Relaxed structures: Pnma NiSi(001) on I4/mmm Ca4P2O(001)

6 cells of NiSi(001) on 5 of Ca4P2O(001), with [100] along [2-10]; the film is strained by +0.4% and −1.9% in the plane and +0.9% along its normal. The learned potential PET-MAD placed the film on the substrate, for up to three pairs of terminations. DFT then relaxed up to 6 Å on each side of the interface, with the rest of the substrate held and the rest of the film rigid, and the same atoms of each slab alone.

The interface (60 Ca, 60 Ni, 15 O, 30 P and 60 Si atoms), relaxed in r2SCAN+rVV10:
225
Lattice="4.4829 8.9659 0 -8.9659 4.4829 0 0 0 48" pbc="T T F"
Ca 0.003 0.005 6.699
Ca -4.48 4.488 6.699
Ca 0.002 4.488 6.699
Ca -4.48 8.971 6.699
Ca 0.003 8.971 6.699
P -2.247 2.239 7.148
P -6.73 6.722 7.148
P -2.247 6.722 7.148
P 2.236 6.722 7.148
P -2.247 11.205 7.148
Ca -0.003 2.241 9.212
Ca -6.727 4.482 9.209
O -4.484 4.481 9.168
Ca -2.244 4.482 9.209
O -0.001 4.481 9.168
Ca 2.239 4.482 9.209
Ca -4.486 6.724 9.212
Ca -0.003 6.724 9.212
O -4.484 8.964 9.168
Ca -2.244 8.965 9.209
O -0.001 8.964 9.168
Ca 2.239 8.965 9.209
O 4.482 8.964 9.168
Ca -4.486 11.207 9.212
Ca -0.003 11.207 9.212
P -2.241 2.241 11.269
P -6.724 6.724 11.269
P -2.241 6.724 11.269
P 2.241 6.724 11.269
P -2.241 11.207 11.269
Ca 0 0 11.828
Ca -4.483 4.483 11.828
Ca 0 4.483 11.828
Ca -4.483 8.966 11.828
Ca 0 8.966 11.828
Ca -2.241 2.241 14.132
Ca -6.724 6.724 14.132
Ca -2.241 6.724 14.132
Ca 2.241 6.724 14.132
Ca -2.241 11.207 14.132
P 0 0 14.691
P -4.483 4.483 14.691
P 0 4.483 14.691
P -4.483 8.966 14.691
P 0 8.966 14.691
Ca -4.483 2.241 16.732
O -2.241 2.241 16.732
Ca 0 2.241 16.732
Ca -6.724 4.483 16.732
Ca -2.241 4.483 16.732
Ca 2.241 4.483 16.732
O -6.724 6.724 16.732
Ca -4.483 6.724 16.732
O -2.241 6.724 16.732
Ca 0 6.724 16.732
O 2.241 6.724 16.732
Ca -2.242 8.966 16.732
Ca 2.241 8.966 16.732
Ca -4.483 11.207 16.732
O -2.241 11.207 16.732
P 0 0 18.773
P -4.483 4.483 18.773
P 0 4.483 18.773
P -4.483 8.966 18.773
P 0 8.966 18.773
Ca -2.241 2.241 19.332
Ca -6.724 6.724 19.332
Ca -2.241 6.724 19.332
Ca 2.241 6.724 19.332
Ca -2.241 11.207 19.332
Ca 0 0 21.636
Ca -4.483 4.483 21.636
Ca 0 4.483 21.636
Ca -4.483 8.966 21.636
Ca 0 8.966 21.636
P -2.241 2.241 22.195
P -6.724 6.724 22.195
P -2.241 6.724 22.195
P 2.241 6.724 22.195
P -2.241 11.207 22.195
Ca -4.484 2.262 24.085
O -0.003 4.503 24.078
O -4.515 8.95 24.142
O 0.006 9.014 24.119
O -4.473 13.42 24.095
Ca -6.735 4.44 24.178
O -4.456 4.474 24.218
Ca 2.212 4.494 24.212
Ca -4.47 6.717 24.158
Ca -0.021 6.76 24.184
Ca -2.263 9.001 24.205
Ca 2.267 8.97 24.168
Ca -4.491 11.182 24.232
Ca 0.025 2.235 24.251
Ca -2.203 4.48 24.275
P -6.674 6.633 26.135
P -2.103 2.204 26.239
P 2.11 6.807 26.214
P -2.189 6.894 26.29
P -2.279 11.148 26.295
Ca 0.017 9.344 26.627
Ca -4.634 4.404 26.772
Ca -4.513 8.681 26.908
Ca -4.399 13.137 26.943
Ca 0.017 4.8 27.086
Si -6.872 6.048 28.357
Si 1.405 7.268 28.422
Si -1.308 2.188 28.454
Si -1.866 7.852 28.49
Ni -2.478 10.245 28.899
Ni 0.722 3.081 29.226
Ni -1.765 4.264 29.341
Ni -4.812 6.02 29.331
Ni 3.428 7.439 29.321
Ni 0.132 8.947 29.252
Ni -6.319 4.059 29.408
Si -4.791 9.9 29.471
Ni 0.147 0.694 29.593
Si -4.072 3.956 29.61
Ni 1.945 5.424 29.749
Ni -0.489 6.586 29.753
Ni -3.676 8.096 29.841
Ni -2.974 2.151 29.988
Si -6.076 7.747 30.103
Si 2.317 9.099 30.196
Si -2.72 6.082 30.317
Si -0.775 10.731 30.277
Si -3.56 12.005 30.329
Si 0.008 4.583 30.619
Si 0.726 2.21 31.33
Si -2.921 9.665 31.275
Si -5.363 5.117 31.359
Si 2.944 6.725 31.423
Si -0.005 8.194 31.36
Si -2.215 3.67 31.537
Ni -5.203 9.059 31.842
Ni -7.501 4.59 31.947
Ni -1.403 1.497 31.953
Ni -4.395 3.083 31.958
Ni 0.795 6.099 32.037
Ni -2.185 7.541 31.971
Ni -3.379 5.351 32.642
Ni -6.277 6.797 32.562
Ni 1.899 8.311 32.638
Ni -1.081 9.826 32.601
Ni -4.01 11.26 32.589
Ni -0.283 3.832 32.738
Si 1.913 4.456 33.207
Si -1.153 5.974 33.233
Si -4.117 7.498 33.206
Si 4.099 8.933 33.238
Si 1.149 10.439 33.202
Si -1.861 11.975 33.193
Si -1.049 2.35 34.161
Si -4.037 3.845 34.161
Si -7.026 5.339 34.161
Si 1.193 6.833 34.161
Si -1.796 8.328 34.161
Si -4.784 9.822 34.161
Ni 1.145 3 34.763
Ni -1.843 4.495 34.763
Ni -4.832 5.989 34.763
Ni 3.387 7.483 34.763
Ni 0.398 8.977 34.763
Ni -2.59 10.472 34.763
Ni 0.025 0.759 35.433
Ni -2.964 2.253 35.433
Ni -5.952 3.748 35.433
Ni 2.266 5.242 35.433
Ni -0.722 6.736 35.433
Ni -3.711 8.231 35.433
Si 0.072 4.592 36.035
Si -2.916 6.086 36.035
Si -5.905 7.58 36.035
Si 2.314 9.075 36.035
Si -0.675 10.569 36.035
Si -3.663 12.063 36.035
Si 0.764 2.235 36.959
Si -2.225 3.729 36.959
Si -5.213 5.224 36.959
Si 3.005 6.718 36.959
Si 0.017 8.212 36.959
Si -2.972 9.707 36.959
Ni -1.428 1.589 37.565
Ni -4.416 3.083 37.565
Ni -7.405 4.577 37.565
Ni 0.814 6.072 37.565
Ni -2.175 7.566 37.565
Ni -5.163 9.06 37.565
Ni -0.316 3.814 38.214
Ni -3.304 5.308 38.214
Ni -6.293 6.802 38.214
Ni 1.926 8.297 38.214
Ni -1.063 9.791 38.214
Ni -4.051 11.285 38.214
Si 1.874 4.456 38.779
Si -1.114 5.95 38.779
Si -4.103 7.444 38.779
Si 4.116 8.939 38.779
Si 1.127 10.433 38.779
Si -1.861 11.927 38.779
Si -1.05 2.344 39.809
Si -4.039 3.838 39.809
Si -7.027 5.333 39.809
Si 1.191 6.827 39.809
Si -1.797 8.321 39.809
Si -4.786 9.816 39.809
Ni 1.127 2.96 40.287
Ni -1.862 4.455 40.287
Ni -4.85 5.949 40.287
Ni 3.368 7.443 40.287
Ni 0.38 8.937 40.287
Ni -2.609 10.432 40.287
Ni -0.013 0.682 40.943
Ni -3.002 2.177 40.943
Ni -5.991 3.671 40.943
Ni 2.228 5.165 40.943
Ni -0.76 6.66 40.943
Ni -3.749 8.154 40.943
Si 0.078 4.598 41.373
Si -2.91 6.093 41.373
Si -5.899 7.587 41.373
Si 2.32 9.081 41.373
Si -0.669 10.576 41.373
Si -3.657 12.07 41.373

The strained slab of Pnma NiSi(001) alone (60 Ni and 60 Si atoms), relaxed in r2SCAN+rVV10:
120
Lattice="4.4829 8.9659 0 -8.9659 4.4829 0 0 0 25.92" pbc="T T F"
Si -6.851 5.809 6.5
Si 1.438 7.269 6.5
Si -1.107 2.125 6.845
Si -4.957 9.652 6.842
Si -4.106 3.824 7.05
Si -1.797 8.276 7.054
Ni 0.904 3.07 7.168
Ni -1.829 4.291 7.219
Ni -4.736 5.961 7.238
Ni 3.56 7.345 7.168
Ni 0.291 9.051 7.238
Ni -2.793 10.376 7.219
Ni 0.298 0.633 7.729
Ni -6.226 3.958 7.714
Ni 1.973 5.399 7.729
Ni -0.418 6.658 7.714
Ni -3.011 2.164 7.951
Ni -3.783 8.154 7.951
Si -2.701 6.106 8.24
Si -6.011 7.692 8.184
Si 2.44 9.069 8.184
Si -0.816 10.767 8.239
Si -0.021 4.584 8.489
Si -3.641 11.998 8.49
Si 0.768 2.227 9.298
Si -5.256 5.261 9.308
Si 2.966 6.731 9.298
Si 0.042 8.216 9.309
Si -2.258 3.706 9.409
Si -3.002 9.681 9.409
Ni -1.408 1.547 9.907
Ni -4.463 3.116 9.916
Ni -2.15 7.563 9.916
Ni -5.238 9.065 9.908
Ni -7.418 4.605 9.974
Ni 0.814 6.092 9.974
Ni -0.306 3.831 10.637
Ni -3.338 5.354 10.58
Ni -6.297 6.834 10.582
Ni 1.925 8.327 10.582
Ni -1.035 9.806 10.58
Ni -4.072 11.318 10.637
Si 1.88 4.486 11.207
Si -1.123 5.985 11.196
Si -4.106 7.496 11.163
Si 4.106 8.977 11.207
Si 1.139 10.476 11.163
Si -1.859 11.957 11.196
Si -1.055 2.371 12.135
Si -4.044 3.866 12.135
Si -7.033 5.36 12.135
Si 1.186 6.854 12.135
Si -1.803 8.349 12.135
Si -4.791 9.843 12.135
Ni 1.139 3.021 12.737
Ni -1.85 4.515 12.737
Ni -4.839 6.01 12.737
Ni 3.38 7.504 12.737
Ni 0.391 8.998 12.737
Ni -2.597 10.493 12.737
Ni 0.018 0.78 13.406
Ni -2.971 2.274 13.406
Ni -5.959 3.769 13.406
Ni 2.259 5.263 13.406
Ni -0.729 6.757 13.406
Ni -3.718 8.252 13.406
Si 0.065 4.613 14.008
Si -2.923 6.107 14.008
Si -5.912 7.601 14.008
Si 2.307 9.096 14.008
Si -0.682 10.59 14.008
Si -3.67 12.084 14.008
Si 0.757 2.256 14.932
Si -2.232 3.75 14.932
Si -5.22 5.245 14.932
Si 2.998 6.739 14.932
Si 0.01 8.233 14.932
Si -2.979 9.728 14.932
Ni -1.435 1.61 15.539
Ni -4.423 3.104 15.539
Ni -7.412 4.598 15.539
Ni 0.807 6.093 15.539
Ni -2.182 7.587 15.539
Ni -5.17 9.081 15.539
Ni -0.323 3.835 16.188
Ni -3.311 5.329 16.188
Ni -6.3 6.823 16.188
Ni 1.919 8.318 16.188
Ni -1.07 9.812 16.188
Ni -4.058 11.306 16.188
Si 1.868 4.476 16.753
Si -1.121 5.971 16.753
Si -4.11 7.465 16.753
Si 4.109 8.96 16.753
Si 1.12 10.454 16.753
Si -1.868 11.948 16.753
Si -1.057 2.365 17.782
Si -4.045 3.859 17.782
Si -7.034 5.354 17.782
Si 1.185 6.848 17.782
Si -1.804 8.342 17.782
Si -4.793 9.837 17.782
Ni 1.12 2.981 18.261
Ni -1.869 4.475 18.261
Ni -4.857 5.97 18.261
Ni 3.361 7.464 18.261
Ni 0.373 8.958 18.261
Ni -2.616 10.453 18.261
Ni -0.02 0.703 18.916
Ni -3.009 2.198 18.916
Ni -5.997 3.692 18.916
Ni 2.221 5.186 18.916
Ni -0.767 6.681 18.916
Ni -3.756 8.175 18.916
Si 0.072 4.619 19.346
Si -2.917 6.114 19.346
Si -5.906 7.608 19.346
Si 2.313 9.102 19.346
Si -0.676 10.597 19.346
Si -3.664 12.091 19.346
